Relaxed structures from a DFT study of the gas-phase protolysis TiBr4 + (CH3)3CNH2 → Ti((CH3)3CNH)Br3 + HBr

They can include metastable forms and fragments. Learned potentials proposed many of the starting structures.

A free molecule (3 Br, 4 C, 10 H, 1 N and 1 Ti atoms, singlet), relaxed in ωB97X-D3(BJ):
19
pbc="F F F"
Ti 0.714 -2.337 0.48
Br 2.91 -2.046 -0.282
Br 0.683 -3.425 2.539
Br -0.547 -3.506 -1.107
C -1.623 1.036 0.212
H -2.362 0.276 -0.085
H -1.779 1.278 1.276
H -1.807 1.95 -0.373
C -0.198 0.524 -0.031
C 0.842 1.558 0.419
H 0.721 1.795 1.488
H 1.859 1.169 0.263
H 0.73 2.492 -0.154
C -0.006 0.182 -1.511
H 1.001 -0.221 -1.697
H -0.123 1.09 -2.121
H -0.748 -0.558 -1.843
N -0.006 -0.698 0.776
H -0.262 -0.557 1.752

The reactants' complex (4 Br, 4 C, 11 H, 1 N and 1 Ti atoms, singlet), relaxed in ωB97X-D3(BJ):
21
pbc="F F F"
Ti -0.444 1.908 1.887
Br -0.504 3.828 3.224
Br -1.676 2.846 0.111
Br -1.617 0.557 3.435
Br 1.888 1.732 1.817
C 1.381 -1.312 -0.073
H 1.105 -2.141 0.601
H 2.069 -0.645 0.461
H 1.914 -1.743 -0.933
C 0.138 -0.564 -0.558
C -0.799 -1.537 -1.287
H -1.709 -1.021 -1.634
H -0.299 -1.966 -2.169
H -1.099 -2.369 -0.628
C 0.522 0.585 -1.49
H -0.367 1.105 -1.873
H 1.081 0.184 -2.348
H 1.157 1.319 -0.976
N -0.595 -0.042 0.653
H -0.566 -0.765 1.367
H -1.581 0.04 0.412
